Relaxed crystal structures

K3Cr4S8 (R3m), relaxed in r2SCAN:
{"group": "R3m", "cell": {"a": 7.07, "c": 22.128}, "sites": [["K", "9b", 0.4998, 0.5002, 0.168], ["Cr", "3a", 0, 0, 0.001], ["Cr", "9b", 0.5001, 0.4999, -0.0001], ["S", "3a", 0, 0, 0.3924], ["S", "9b", 0.4995, 0.5005, 0.3926], ["S", "3a", 0, 0, 0.6078], ["S", "9b", 0.5003, 0.4997, 0.6081]]}
